Relaxed surfaces of Na2Zn11S12 (P-3m1)

Miller indices refer to the conventional cell with roughly a = 7.6 Å, c = 19.3 Å. A slab's termination, or an adsorbate's site, needn't be the most stable one. Unless it was free, the lattice is the bulk crystal's, which may come from another functional.

A (0001) slab (4 Na, 24 S and 22 Zn atoms), relaxed in r2SCAN+rVV10:
50
Lattice="7.592 0 0 -3.796 6.5749 0 0 0 32.0667" pbc="T T F"
S 2.043 1.18 7.816
S 5.549 1.18 7.816
Zn 0 2.055 7.754
S 3.796 4.216 7.816
Zn -2.016 5.547 7.754
Zn 2.016 5.547 7.754
S 0 4.383 7.858
Zn 1.94 1.12 10.14
Zn 5.652 1.12 10.14
Zn 3.796 4.335 10.14
Zn 0 4.383 10.242
S 0 2.174 10.963
S 3.796 2.192 11.021
S -1.914 5.488 10.963
S 1.914 5.488 10.963
Zn 0 2.185 13.289
Zn 3.796 2.192 13.319
Zn -1.904 5.482 13.289
Zn 1.904 5.482 13.289
S 0 4.383 14.145
S 1.893 1.093 14.172
S 5.699 1.093 14.172
S 3.796 4.389 14.172
Na 0 0 16.033
Na 3.796 0 16.033
Na -1.898 3.287 16.033
Na 1.898 3.287 16.033
S 0 2.186 17.895
S 3.796 2.192 17.922
S -1.903 5.482 17.895
S 1.903 5.482 17.895
Zn 0 4.383 18.748
Zn 1.892 1.093 18.778
Zn 5.7 1.093 18.778
Zn 3.796 4.39 18.778
S 0 4.383 21.046
S 1.882 1.087 21.103
S 5.71 1.087 21.103
S 3.796 4.401 21.103
Zn 3.796 2.192 21.824
Zn 0 2.24 21.927
Zn -1.856 5.455 21.927
Zn 1.856 5.455 21.927
S 3.796 2.192 24.209
Zn 1.78 1.028 24.313
Zn 5.812 1.028 24.313
S 0 2.359 24.251
Zn 3.796 4.52 24.313
S -1.753 5.395 24.251
S 1.753 5.395 24.251

A (10-10) slab (8 Na, 48 S and 44 Zn atoms), relaxed in r2SCAN+rVV10:
100
Lattice="7.592 0 0 0 19.3716 0 0 0 27.9698" pbc="T T F"
Na 1.914 9.941 7.478
S 0.001 17.711 8.107
S 3.797 17.788 8.129
S 7.588 4.554 8.237
S 3.797 4.301 8.445
S 3.769 11.498 8.544
S 0.036 11.481 8.553
Zn 3.807 15.733 8.981
Zn 7.583 15.67 8.951
Zn 3.811 6.436 9.131
Zn 7.566 6.603 9.059
Zn 1.876 18.311 9.269
Zn 5.717 18.316 9.267
Zn 3.801 1.796 9.407
Zn 1.734 3.847 9.513
Zn 5.857 3.848 9.525
S 1.928 7.709 9.515
Zn 5.697 12.182 9.491
S 1.672 1.428 9.593
S 5.93 1.426 9.593
S 5.653 7.703 9.585
Zn 1.903 12.274 9.591
S 5.688 14.626 9.633
S 1.906 14.672 9.658
Na 3.822 9.747 10.639
Na 7.565 9.742 10.658
S 5.782 17.842 11.588
S 1.814 17.853 11.594
S 1.897 4.593 11.734
S 5.697 4.576 11.75
Zn 1.903 6.927 11.827
Zn 5.686 6.909 11.831
Zn 1.857 15.499 11.843
Zn 5.732 15.48 11.815
Zn 1.821 0.884 11.867
Zn 5.78 0.882 11.866
S 1.892 11.537 11.896
S 5.7 11.546 11.86
Zn 3.801 18.194 12.645
Zn 3.792 3.759 12.837
S 0.003 7.788 12.836
S 3.791 7.81 12.834
S 3.8 1.433 12.921
Zn 0.007 3.915 12.893
Zn 3.802 12.394 12.885
Zn 7.586 12.407 12.91
S 3.799 14.738 12.885
S 7.587 14.747 12.975
S 0.005 1.603 13.053
Na 1.897 9.681 13.996
Na 5.693 9.691 13.974
S 3.801 17.769 14.916
S 3.791 4.625 14.994
S 0.004 17.938 15.049
S 0.003 4.633 15.084
Zn 0.006 6.977 15.085
Zn 3.79 6.965 15.059
S 3.799 11.583 15.134
S 7.587 11.562 15.135
Zn 3.803 15.457 15.077
Zn 7.589 15.613 15.133
Zn 0.005 1.178 15.325
Zn 5.653 3.873 16.127
S 1.904 7.825 16.11
S 5.688 7.835 16.074
Zn 5.699 12.445 16.143
Zn 1.89 12.463 16.139
Zn 1.984 18.49 16.104
Zn 5.617 18.488 16.102
Zn 1.936 3.892 16.155
S 1.901 14.796 16.219
S 5.693 14.778 16.236
S 1.986 1.529 16.382
S 5.61 1.519 16.376
Na 0.026 9.624 17.331
Na 3.769 9.63 17.312
S 1.892 4.746 18.337
S 5.702 4.699 18.312
Zn 5.699 7.097 18.379
S 1.857 11.668 18.385
Zn 2.061 15.524 18.445
S 2.134 17.946 18.376
S 5.468 17.944 18.376
Zn 1.901 7.189 18.479
S 5.724 11.663 18.455
Zn 5.53 15.525 18.457
Zn 0.005 17.575 18.563
Zn 1.921 1.056 18.703
Zn 5.672 1.061 18.701
Zn 0.015 12.936 18.839
Zn 3.77 12.769 18.911
Zn 0.011 3.638 18.989
Zn 3.787 3.702 19.019
S 3.832 7.891 19.417
S 7.565 7.874 19.426
S 0.001 15.071 19.525
S 3.792 14.818 19.733
S 0.001 1.584 19.841
S 3.797 1.661 19.863
Na 5.71 9.43 20.492

A (01-11) slab (8 Na, 48 S and 44 Zn atoms), relaxed in r2SCAN+rVV10 with the first 37 atoms held:
100
Lattice="7.592 0 0 -3.796 20.457 0 0 0 27.7452" pbc="T T F"
Na -1.898 12.342 11.718
Na 1.898 12.342 11.718
S 3.796 14.481 12.15
S 0 14.453 12.156
S -1.876 17.835 12.182
S 1.876 17.835 12.182
Zn 1.922 3.467 12.402
Zn 5.67 3.467 12.402
Zn 0 6.565 12.522
Zn 3.796 6.437 12.584
Zn -1.887 15.637 12.921
Zn 1.887 15.637 12.921
S 1.793 1.087 13.288
S 5.799 1.087 13.288
S 0 4.377 13.264
S 3.796 4.254 13.434
Zn 0 10.109 13.646
Zn 3.796 10.101 13.636
Zn -1.914 19.311 13.991
Zn 1.914 19.311 13.991
Zn 3.796 1.803 14.109
S 0 7.917 14.405
S 3.796 7.911 14.379
S -1.9 11.286 14.39
S 1.9 11.286 14.39
Na 0 13.398 14.831
Na 3.796 13.398 14.831
S -1.9 15.511 15.273
S 1.9 15.511 15.273
S 0 18.879 15.258
S 3.796 18.885 15.283
Zn 0 4.537 15.554
Zn 1.914 7.485 15.672
Zn 5.678 7.485 15.672
Zn 0 16.687 16.016
Zn 3.796 16.695 16.027
S 0 2.086 16.229
S 0 5.735 8.023
S 3.796 5.684 8.071
Zn 0 7.919 8.051
Zn 3.796 7.878 8.066
S 1.909 9.216 8.147
S 5.683 9.216 8.147
Zn -1.887 15.809 8.44
Zn 1.887 15.809 8.44
Na 0 11.26 8.542
Na 3.796 11.27 8.53
S -1.89 13.541 8.825
S 1.89 13.541 8.825
S 3.796 16.81 8.937
S 0 16.853 8.952
Zn 1.871 5.415 9.335
Zn 5.721 5.415 9.335
Zn 3.796 2.539 9.896
Zn 0 14.482 9.931
Zn 3.796 14.489 9.92
S 3.796 20.303 9.914
S 3.796 0.045 9.978
S 1.715 3.155 10.117
S 5.877 3.155 10.117
Zn 1.91 9.067 10.568
Zn 5.682 9.067 10.568
Zn 0 18.41 10.949
Zn 1.778 0.695 11.029
Zn 5.814 0.695 11.029
Zn 3.796 18.329 10.97
S 1.919 6.861 11.228
S 5.673 6.861 11.228
S 0 10.275 11.223
S 3.796 10.303 11.219
S 3.796 1.964 16.356
S 1.932 5.331 16.513
S 5.66 5.331 16.513
Zn -1.893 11.306 16.803
Zn 1.893 11.306 16.803
Zn 0 20.275 17.243
Zn 3.796 20.373 17.177
Zn 1.914 2.913 17.262
Zn 5.678 2.913 17.262
S 1.882 9.038 17.439
S 5.71 9.038 17.439
S 0 12.418 17.457
S 3.796 12.403 17.46
Na -1.898 14.289 18.08
Na 1.898 14.289 18.08
Zn 0 8.17 18.411
Zn 3.796 8.25 18.392
S 0 16.52 18.359
S 3.796 16.489 18.368
Zn -1.912 17.803 18.488
Zn 1.912 17.803 18.488
S -1.92 19.992 18.475
S 1.92 19.992 18.475
Zn 1.924 5.518 18.949
Zn 5.668 5.518 18.949
S 2.12 3.215 19.524
S 5.473 3.215 19.524
Zn 0 3.136 19.661
S 0 6.494 19.816
S 3.796 6.573 19.778

A (11-20) slab (12 Na, 72 S and 66 Zn atoms), relaxed in r2SCAN+rVV10 with the first 50 atoms held:
150
Lattice="13.1498 0 0 0 19.3716 0 0 0 24.4146" pbc="T T F"
S 7.731 1.476 11.206
S 5.419 17.896 11.206
Zn 5.493 1.062 11.334
Zn 12.068 1.062 11.287
Zn 1.105 3.817 11.326
Zn 7.68 3.817 11.295
S 5.492 4.633 11.333
S 12.067 4.633 11.288
Zn 5.485 6.952 11.321
Zn 12.06 6.952 11.3
S 1.097 7.827 11.313
S 7.672 7.827 11.308
Na 3.287 9.686 11.311
Na 9.862 9.686 11.311
S 5.478 11.544 11.308
S 12.053 11.544 11.313
Zn 1.09 12.42 11.3
Zn 7.665 12.42 11.321
S 1.083 14.739 11.288
S 7.658 14.739 11.333
Zn 5.47 15.555 11.295
Zn 12.045 15.555 11.326
Zn 1.082 18.309 11.287
Zn 7.657 18.309 11.334
S 1.156 1.476 11.415
S 11.994 17.896 11.415
Zn 8.739 1.062 13.209
S 4.263 1.476 13.209
S 10.958 1.647 13.209
Zn 4.365 3.817 13.209
Zn 10.958 3.957 13.209
S 2.192 4.635 13.209
S 8.741 4.633 13.209
Zn 2.192 6.948 13.209
Zn 8.754 6.952 13.209
S 4.381 7.827 13.209
S 10.958 7.799 13.209
Na 0 9.686 13.209
Na 6.575 9.686 13.209
S 8.769 11.544 13.209
S 2.192 11.573 13.209
Zn 4.396 12.42 13.209
Zn 10.958 12.424 13.209
S 4.409 14.739 13.209
S 10.958 14.737 13.209
Zn 2.192 15.415 13.209
Zn 8.785 15.555 13.209
S 2.192 17.724 13.209
S 8.887 17.896 13.209
Zn 4.411 18.309 13.209
S 7.417 1.49 6.938
S 5.732 17.882 6.938
S 1.304 1.539 7.293
S 11.846 17.833 7.293
S 12.019 4.5 7.407
S 5.466 4.626 7.37
S 7.684 14.746 7.37
S 1.131 14.871 7.407
S 1.163 7.768 7.47
S 7.765 7.867 7.48
Na 3.285 9.659 7.493
Na 9.865 9.713 7.493
S 5.385 11.504 7.48
S 11.987 11.604 7.47
Zn 5.431 0.634 7.7
Zn 7.719 18.738 7.7
Zn 7.374 3.527 7.904
Zn 0.93 3.784 7.893
Zn 12.219 15.588 7.893
Zn 5.775 15.844 7.904
Zn 12.4 1.392 7.966
Zn 5.918 6.749 7.958
Zn 12.447 6.687 7.975
Zn 7.232 12.623 7.958
Zn 0.703 12.684 7.975
Zn 0.75 17.98 7.966
Na 0 9.686 9.221
Zn 4.484 4.024 9.333
Na 6.575 9.686 9.264
Zn 8.665 15.347 9.333
Zn 2.195 1.046 9.422
S 10.766 1.459 9.371
S 4.382 1.657 9.376
Zn 10.939 3.947 9.391
S 8.742 4.595 9.37
Zn 2.17 7.029 9.379
Zn 8.715 6.992 9.351
S 10.962 7.748 9.366
S 4.404 7.782 9.385
S 2.188 11.623 9.366
S 8.746 11.589 9.385
Zn 10.98 12.343 9.379
Zn 4.435 12.38 9.351
S 4.407 14.776 9.37
Zn 2.21 15.425 9.391
S 8.767 17.714 9.376
S 2.384 17.912 9.371
Zn 10.955 18.326 9.422
S 2.245 4.651 9.463
S 10.904 14.721 9.463
S 1.33 1.459 14.991
S 11.819 17.913 14.991
Zn 12.231 1.098 15.112
S 5.475 4.61 15.081
S 12.053 4.575 15.141
S 1.101 7.796 15.099
S 7.689 7.779 15.12
S 5.46 11.593 15.12
S 12.049 11.576 15.099
S 1.097 14.797 15.141
S 7.675 14.762 15.081
Zn 0.919 18.274 15.112
Zn 5.506 1.093 15.156
S 7.773 1.475 15.203
Zn 1.125 3.806 15.181
Zn 7.674 3.848 15.186
Zn 12.053 6.942 15.187
Zn 5.472 6.974 15.163
Zn 1.097 12.43 15.187
Zn 7.678 12.397 15.163
Zn 5.476 15.524 15.186
Zn 12.025 15.566 15.181
S 5.377 17.897 15.203
Zn 7.644 18.278 15.156
Na 3.288 9.693 15.286
Na 9.862 9.679 15.286
Zn 2.6 6.724 16.517
Zn 9.204 6.684 16.527
Zn 10.55 12.648 16.517
Zn 3.945 12.687 16.527
Zn 10.576 3.483 16.614
Zn 4.051 3.668 16.626
Zn 9.099 15.703 16.626
Zn 2.574 15.888 16.614
Zn 2.682 0.554 16.667
Zn 10.468 18.817 16.667
S 4.458 7.829 17.006
S 11.035 7.834 17.012
Na 0 9.686 17.029
Na 6.575 9.686 17.033
S 2.115 11.538 17.012
S 8.691 11.542 17.006
S 2.095 4.619 17.105
S 8.695 4.574 17.106
S 4.454 14.798 17.106
S 11.054 14.753 17.105
S 11.36 1.461 17.18
S 4.587 1.571 17.196
S 8.562 17.801 17.196
S 1.79 17.91 17.18

A (11-21) slab (12 Na, 72 S and 66 Zn atoms), relaxed in r2SCAN+rVV10 with the first 64 atoms held:
150
Lattice="13.1498 0 0 6.5749 19.74 0 0 0 27.8891" pbc="T T F"
S 2.166 3.086 11.671
S 8.767 3.089 11.671
S 7.658 13.373 11.73
S 14.233 13.365 11.773
Zn 5.47 14.167 11.924
Zn 12.045 14.173 11.893
Zn 2.179 5.362 12.117
Zn 8.767 5.358 12.116
S 4.383 6.194 12.28
S 10.956 6.221 12.285
S 11.994 16.487 12.256
Zn 7.657 16.877 12.415
S 18.568 16.447 12.461
Zn 14.232 16.868 12.462
Na 6.575 8.045 12.642
Na 13.15 8.045 12.642
Zn 18.643 18.962 12.823
S 14.306 19.384 12.824
Zn 12.068 18.953 12.87
S 8.767 9.897 13.005
S 15.344 9.869 13
S 7.731 19.343 13.029
Zn 4.383 10.732 13.169
Zn 10.971 10.728 13.168
Zn 1.105 1.917 13.392
Zn 7.68 1.923 13.361
S 12.067 2.726 13.511
S 5.492 2.717 13.555
S 4.383 13.002 13.614
S 10.984 13.004 13.614
Zn 8.767 13.667 13.744
Zn 15.359 13.805 13.771
Zn 5.485 4.995 13.99
Zn 12.06 4.999 13.969
S 7.672 5.857 14.146
S 14.247 5.856 14.15
S 8.767 15.934 14.188
S 15.462 16.102 14.221
Zn 10.986 16.507 14.301
Na 3.287 7.68 14.505
Na 9.862 7.68 14.505
Zn 15.314 18.593 14.709
S 10.837 18.998 14.789
S 17.533 19.167 14.822
S 5.478 9.504 14.86
S 12.053 9.504 14.864
Zn 7.665 10.361 15.041
Zn 14.239 10.365 15.02
Zn 4.365 1.555 15.239
Zn 10.958 1.693 15.266
S 2.192 2.359 15.396
S 8.741 2.356 15.396
S 7.658 12.635 15.499
S 14.233 12.643 15.455
Zn 5.47 13.443 15.618
Zn 12.045 13.437 15.649
Zn 2.192 4.628 15.841
Zn 8.754 4.632 15.842
S 4.381 5.491 16.01
S 10.958 5.464 16.005
S 5.419 15.757 15.981
Zn 14.232 16.147 16.14
S 11.994 15.717 16.186
Zn 7.657 16.138 16.187
S 5.595 11.069 7.44
S 7.742 14.398 8.052
Zn 7.366 12.065 8.219
S 18.513 17.198 8.535
Zn 5.603 14.792 8.627
Na 6.697 8.919 8.822
Zn 7.474 16.671 9.034
S 1.332 0.432 9.061
S 15.271 10.6 9.186
S 8.844 10.714 9.342
Zn 4.251 11.223 9.268
Zn 19.076 19.355 9.527
S 5.197 3.543 9.59
S 11.959 3.418 9.673
S 11.146 13.828 9.787
Zn 13.95 2.429 9.981
Zn 10.81 11.656 10.032
S 17.443 13.638 9.95
Zn 9.009 14.419 10.138
Zn 7.178 3.104 10.22
S 15.139 16.815 10.311
S 7.694 6.537 10.372
Zn 15.469 14.639 10.432
S 14.276 6.54 10.467
Zn 5.722 5.51 10.625
Na 3.015 8.483 10.633
S 9.021 16.842 10.555
Zn 12.436 5.373 10.697
Na 9.909 8.406 10.722
Zn 17.318 17.197 10.658
S 4.585 0.107 10.97
Zn 8.968 19.334 10.998
S 17.443 19.731 10.996
S 5.463 10.196 11.15
S 12.074 10.213 11.192
Zn 14.356 11.041 11.169
Zn 7.594 11.053 11.333
Zn 11.033 2.312 11.444
Zn 4.362 2.29 11.505
Na 13.258 7.292 16.344
Na 6.511 7.3 16.363
Zn 10.716 10.419 16.454
Zn 18.633 18.138 16.491
Zn 12.091 18.237 16.575
S 15.263 9.117 16.707
S 14.373 18.632 16.749
S 8.829 9.133 16.764
S 7.748 18.607 16.815
Zn 4.26 9.831 16.868
Zn 1.093 1.23 17.085
Zn 15.572 13.33 17.149
Zn 7.638 1.198 17.167
S 5.438 1.977 17.25
S 12.042 2.011 17.286
S 4.379 12.191 17.293
S 11.095 12.332 17.45
Zn 8.907 12.959 17.54
Zn 5.395 4.27 17.756
S 14.223 5.092 17.845
Zn 12.02 4.326 17.863
S 7.622 5.094 17.876
S 8.736 15.276 18.034
S 15.218 15.312 18.045
Zn 17.431 15.844 18.113
Na 9.822 6.838 18.197
Na 3.166 6.99 18.306
Zn 7.275 9.989 18.285
Zn 10.565 0.724 18.494
Zn 4.047 0.715 18.591
S 5.477 8.72 18.557
S 17.823 18.304 18.698
S 11.474 18.4 18.78
Zn 5.776 12.902 18.952
Zn 9.646 17.208 19.007
Zn 6.958 18.545 19.008
Zn 2.448 3.729 19.051
Zn 9.154 3.748 19.056
S 2.038 1.5 19.199
S 8.645 1.569 19.209
S 7.757 11.914 19.276
S 4.312 4.734 19.719
S 10.9 4.899 19.742
Zn 7.196 15.677 19.735
Na 6.257 6.506 19.96
S 5.192 14.796 19.976
S 8.09 17.548 20.658

A (11-21) slab (20 Na, 120 S and 110 Zn atoms), relaxed in r2SCAN+rVV10 with the first 64 atoms held:
250
Lattice="13.1498 0 0 6.5749 19.74 0 0 0 35.3394" pbc="T T F"
S 2.192 2.359 15.396
S 8.741 2.356 15.396
S 7.658 12.635 15.499
S 14.233 12.643 15.455
Zn 5.47 13.443 15.618
Zn 12.045 13.437 15.649
Zn 2.192 4.628 15.841
Zn 8.754 4.632 15.842
S 4.381 5.491 16.01
S 10.958 5.464 16.005
S 5.419 15.757 15.981
Zn 14.232 16.147 16.14
S 11.994 15.717 16.186
Zn 7.657 16.138 16.187
Na 6.575 7.315 16.368
Na 13.15 7.315 16.368
Zn 12.068 18.232 16.548
S 7.731 18.654 16.549
Zn 18.643 18.223 16.595
S 8.769 9.139 16.725
S 15.341 9.167 16.73
S 14.306 18.613 16.754
Zn 4.396 9.998 16.893
Zn 10.958 10.002 16.894
Zn 1.105 1.193 17.086
Zn 7.68 1.187 17.117
S 5.492 1.996 17.236
S 12.067 1.987 17.28
S 4.409 12.274 17.339
S 10.958 12.272 17.339
Zn 15.341 12.937 17.469
Zn 8.785 13.075 17.496
Zn 5.485 4.269 17.694
Zn 12.06 4.265 17.715
S 7.672 5.126 17.875
S 14.247 5.127 17.871
S 15.341 15.204 17.913
S 8.887 15.372 17.946
Zn 17.561 15.778 18.026
Na 3.287 6.95 18.23
Na 9.862 6.95 18.23
Zn 8.739 17.863 18.434
S 17.412 18.268 18.514
S 10.958 18.437 18.547
S 5.478 8.774 18.59
S 12.053 8.774 18.585
Zn 7.665 9.635 18.745
Zn 14.239 9.631 18.766
Zn 10.94 0.825 18.964
Zn 4.383 0.963 18.991
S 2.166 1.626 19.121
S 8.767 1.629 19.121
S 7.658 11.913 19.18
S 14.233 11.905 19.224
Zn 12.045 12.713 19.343
Zn 5.47 12.707 19.374
Zn 2.179 3.902 19.567
Zn 8.767 3.898 19.566
S 4.383 4.734 19.73
S 10.956 4.761 19.735
S 11.994 15.027 19.706
S 5.419 14.987 19.911
Zn 7.657 15.417 19.865
Zn 14.232 15.408 19.912
S 5.583 11.028 7.443
S 7.698 14.365 8.062
Zn 7.341 12.044 8.231
S 18.526 17.207 8.409
Zn 5.562 14.817 8.639
Na 6.705 8.906 8.816
S 1.313 0.486 8.895
Zn 7.457 16.675 9.007
S 15.273 10.577 9.209
Zn 4.251 11.225 9.27
S 8.833 10.702 9.355
Zn 19.087 19.386 9.461
S 11.987 3.396 9.65
S 5.284 3.607 9.612
S 11.125 13.815 9.75
Zn 0.843 2.427 9.974
Zn 10.798 11.646 10.032
S 17.442 13.616 9.969
Zn 8.985 14.412 10.115
S 15.125 16.736 10.217
Zn 7.262 3.194 10.313
S 14.259 6.537 10.419
S 7.674 6.561 10.395
Zn 15.444 14.558 10.471
S 9.055 16.847 10.473
Zn 17.296 17.22 10.503
Na 3.036 8.468 10.635
Zn 12.426 5.347 10.678
Zn 5.686 5.559 10.71
S 4.614 0.14 10.818
Na 9.903 8.419 10.756
Zn 9.007 19.334 10.753
S 17.433 19.71 10.916
S 5.479 10.19 11.154
S 12.061 10.209 11.202
Zn 14.325 11.027 11.169
Zn 4.375 2.305 11.417
Zn 11.044 2.282 11.407
Zn 7.622 11.048 11.372
S 2.196 3.08 11.683
S 7.668 13.376 11.744
S 8.848 3.086 11.766
S 14.18 13.313 11.832
Zn 12.008 14.194 11.838
Zn 5.474 14.125 11.963
Zn 2.13 5.395 12.086
Zn 8.772 5.448 12.135
S 11.979 16.505 12.244
S 18.634 16.471 12.234
S 10.968 6.199 12.276
S 4.327 6.26 12.35
Zn 14.238 16.875 12.339
Zn 7.751 16.966 12.402
Na 13.205 8.038 12.543
Na 6.581 8.072 12.622
Zn 12.024 18.993 12.728
S 7.718 19.39 12.74
Zn 18.609 18.9 12.777
S 14.321 19.398 12.794
S 8.789 9.887 13.046
S 15.34 9.87 13.023
Zn 4.375 10.688 13.142
Zn 11.005 10.73 13.209
Zn 1.13 1.902 13.404
Zn 7.628 1.876 13.431
S 5.465 2.731 13.484
S 12.065 2.7 13.478
S 4.376 12.987 13.629
S 10.981 13.025 13.615
Zn 8.774 13.677 13.764
Zn 15.348 13.795 13.787
Zn 5.471 4.997 14.015
Zn 12.072 4.985 14.004
S 14.241 5.835 14.176
S 7.664 5.852 14.16
S 8.766 15.959 14.183
S 15.426 16.118 14.168
Zn 11.007 16.525 14.294
Na 3.258 7.723 14.525
Na 9.881 7.692 14.518
Zn 15.299 18.567 14.686
S 10.888 19.018 14.739
S 17.543 19.15 14.784
S 5.481 9.504 14.879
S 12.062 9.491 14.892
Zn 7.656 10.354 15.047
Zn 14.248 10.361 15.007
Zn 4.377 1.56 15.22
Zn 10.963 1.676 15.256
Na 6.558 6.587 20.084
Na 13.165 6.59 20.072
Zn 12.044 17.485 20.348
Zn 18.668 17.504 20.252
S 14.285 17.922 20.261
S 8.789 8.45 20.448
S 15.345 8.429 20.444
S 7.752 17.874 20.496
Zn 4.38 9.283 20.612
Zn 10.991 9.307 20.586
Zn 1.088 0.457 20.823
Zn 7.682 0.46 20.815
S 5.493 1.246 20.991
S 12.057 1.265 20.954
S 4.395 11.564 21.082
S 10.999 11.57 21.103
Zn 8.768 12.228 21.214
Zn 15.35 12.355 21.21
Zn 5.466 3.525 21.434
Zn 12.049 3.541 21.415
S 7.652 4.406 21.568
S 14.225 4.393 21.559
S 8.744 14.499 21.706
S 15.425 14.637 21.72
Zn 10.999 15.04 21.777
Na 9.867 6.204 21.916
Na 3.263 6.23 21.983
Zn 15.301 17.12 22.131
S 17.52 17.729 22.223
S 12.074 8.046 22.298
S 5.492 8.057 22.279
S 10.904 17.507 22.337
Zn 7.631 8.935 22.418
Zn 14.33 8.875 22.541
Zn 4.361 0.088 22.659
Zn 10.933 0.265 22.708
S 2.175 0.875 22.816
S 8.706 0.899 22.861
S 14.245 11.185 22.912
S 7.718 11.183 23.01
Zn 5.519 11.974 23.064
Zn 2.158 3.167 23.243
Zn 8.735 3.196 23.249
Zn 12.036 11.981 23.201
S 4.345 4.006 23.407
S 10.943 4.027 23.415
S 12.001 14.276 23.681
Zn 14.289 14.685 23.738
Na 6.503 5.825 23.784
Na 13.24 5.838 23.784
S 5.488 14.226 23.776
Zn 7.764 14.767 23.781
Zn 10.711 8.949 23.878
Zn 18.552 16.625 23.894
Zn 12.158 16.751 24.12
S 15.313 7.626 24.181
S 8.817 7.678 24.157
S 14.433 17.17 24.219
Zn 4.307 8.386 24.335
S 7.684 17.163 24.258
Zn 7.644 19.531 24.528
Zn 15.597 11.856 24.607
Zn 14.205 19.484 24.635
S 5.425 0.512 24.684
S 12.014 0.555 24.738
S 4.413 10.73 24.761
S 11.119 10.819 24.956
Zn 8.944 11.498 25.066
Zn 5.378 2.807 25.169
S 14.205 3.635 25.25
Zn 11.993 2.877 25.282
S 7.604 3.639 25.293
Na 9.795 5.395 25.604
S 8.821 13.81 25.606
S 15.214 13.78 25.623
Na 3.188 5.499 25.744
Zn 7.305 8.525 25.71
Zn 17.407 14.373 25.817
S 5.509 7.244 25.987
Zn 10.611 19.014 26.042
Zn 17.116 19.009 25.956
S 17.788 16.844 26.14
S 11.494 16.976 26.306
Zn 6.919 17.069 26.441
Zn 2.434 2.277 26.466
Zn 9.138 2.303 26.484
Zn 5.783 11.436 26.452
S 2.021 0.055 26.635
Zn 9.683 15.769 26.576
S 8.628 0.128 26.68
S 7.764 10.427 26.757
S 4.302 3.274 27.136
S 10.879 3.471 27.158
Zn 7.219 14.198 27.247
Na 6.267 5.024 27.398
S 5.244 13.275 27.606
S 8.045 16.132 28.128

A (11-22) slab (12 Na, 72 S and 66 Zn atoms), relaxed in r2SCAN+rVV10 with the first 66 atoms held:
150
Lattice="13.1498 0 0 0 20.8062 0 0 0 28.1373" pbc="T T F"
S 8.767 16.502 11.7
S 2.312 16.662 11.763
Zn 1.105 1.481 11.912
Zn 7.68 1.47 11.942
Zn 10.986 17.047 11.914
S 5.492 2.244 12.204
S 12.067 2.227 12.246
Na 0 7.633 12.301
Na 6.575 7.633 12.301
S 1.083 13.038 12.357
S 7.658 13.022 12.399
Zn 5.47 13.796 12.661
Zn 12.045 13.784 12.691
Zn 2.164 19.025 12.689
S 10.837 19.41 12.84
S 4.383 19.57 12.903
S 2.192 9.39 12.99
S 8.769 9.363 12.98
Zn 5.485 4.399 13.061
Zn 12.06 4.391 13.081
Zn 4.396 10.178 13.299
Zn 10.958 10.182 13.3
S 1.097 5.211 13.389
S 7.672 5.209 13.392
S 5.419 16.007 13.433
S 11.994 15.931 13.627
Zn 10.94 0.783 13.694
Zn 4.383 0.914 13.745
Zn 7.657 16.345 13.703
Zn 1.082 16.363 13.659
S 2.166 1.543 13.992
S 8.767 1.545 13.993
Na 3.287 6.94 14.069
Na 9.862 6.94 14.069
S 4.409 12.338 14.145
S 10.958 12.335 14.144
Zn 2.192 12.967 14.392
Zn 8.785 13.097 14.443
Zn 12.068 18.341 14.434
Zn 5.493 18.324 14.479
S 7.731 18.756 14.51
S 5.478 8.67 14.749
S 12.053 8.671 14.745
S 1.156 18.679 14.705
Zn 2.179 3.702 14.838
Zn 8.767 3.699 14.837
S 4.383 4.491 15.147
Zn 1.09 9.482 15.076
Zn 7.665 9.489 15.056
S 10.956 4.517 15.158
S 2.192 15.117 15.235
S 8.887 15.277 15.297
Zn 7.68 0.096 15.447
Zn 4.411 15.662 15.448
Zn 1.105 0.085 15.476
S 12.067 0.859 15.738
S 5.492 0.842 15.78
Na 0 6.248 15.836
Na 6.575 6.248 15.836
S 1.083 11.637 15.933
S 7.658 11.653 15.892
Zn 5.47 12.399 16.225
Zn 12.045 12.41 16.196
Zn 8.739 17.64 16.223
S 4.263 18.025 16.374
S 10.958 18.184 16.437
S 7.927 0.861 7.374
S 12.167 11.238 7.626
Zn 6.022 0.272 8.162
S 5.45 3.585 8.545
S 11.923 3.76 8.482
Zn 0.733 12.262 8.535
Zn 7.519 2.712 8.696
Na 0.143 9.043 8.701
Na 6.853 9.059 8.848
S 1.228 14.443 8.783
S 11.153 0.138 9.127
Zn 0.907 3.966 9.051
S 4.216 20.745 9.256
Zn 8.945 20.742 9.271
S 8.752 10.746 9.415
S 2.249 10.721 9.503
Zn 10.942 11.345 9.527
Zn 12.397 15.069 9.589
S 1.105 6.304 9.657
S 7.666 6.599 9.799
S 11.901 17.287 9.772
Zn 5.834 5.339 9.889
Zn 12.074 5.502 9.886
Zn 4.453 2.162 10.095
Zn 11.099 2.232 10.082
Zn 4.123 11.666 10.382
S 2.266 2.895 10.458
S 8.855 2.973 10.483
Na 3.237 8.331 10.6
Na 9.75 8.431 10.567
S 11.026 13.555 10.565
S 4.509 13.82 10.563
Zn 0.757 17.717 10.582
Zn 2.317 14.405 10.833
S 1.14 20.095 10.915
Zn 5.511 20.001 10.988
Zn 11.965 19.971 10.983
S 7.74 20.117 11.057
S 5.496 10.026 11.19
S 12.064 9.964 11.207
Zn 8.696 5.163 11.318
Zn 9.076 14.382 11.32
Zn 2.253 5.044 11.428
Zn 1.025 10.859 11.548
Zn 7.801 10.887 11.469
S 4.386 5.925 11.563
S 10.892 5.98 11.668
S 2.265 7.993 16.55
S 8.677 7.951 16.455
Zn 4.129 9.309 16.485
Zn 12.008 3.037 16.746
Zn 5.489 3.039 16.79
S 1.074 3.805 16.845
Zn 10.838 8.572 16.811
Zn 4.003 20.294 16.801
Zn 10.568 20.321 16.817
S 7.65 3.87 16.857
S 11.991 14.562 17.078
S 5.471 14.602 17.157
Zn 1.072 14.651 17.177
Zn 7.82 15.028 17.364
S 2.042 0.097 17.595
S 8.577 0.163 17.568
S 10.936 10.85 17.619
Zn 5.887 17.084 17.552
Zn 8.945 11.926 17.704
Zn 2.528 2.293 17.834
Zn 9.094 2.334 17.835
Na 3.067 5.419 17.819
S 4.516 11.017 17.802
Na 9.868 5.57 17.865
Zn 2.346 11.705 18.008
S 12.075 7.274 18.22
Zn 0.687 8.57 18.207
S 7.896 17.209 18.317
S 4.338 3.203 18.709
S 10.929 3.165 18.702
S 2.429 13.963 18.854
Zn 10.854 13.959 18.934
S 8.635 13.656 19.038
Zn 12.283 11.177 19.403
S 1.196 10.32 19.514
Zn 0.681 13.531 20.004
S 11.894 13 20.771
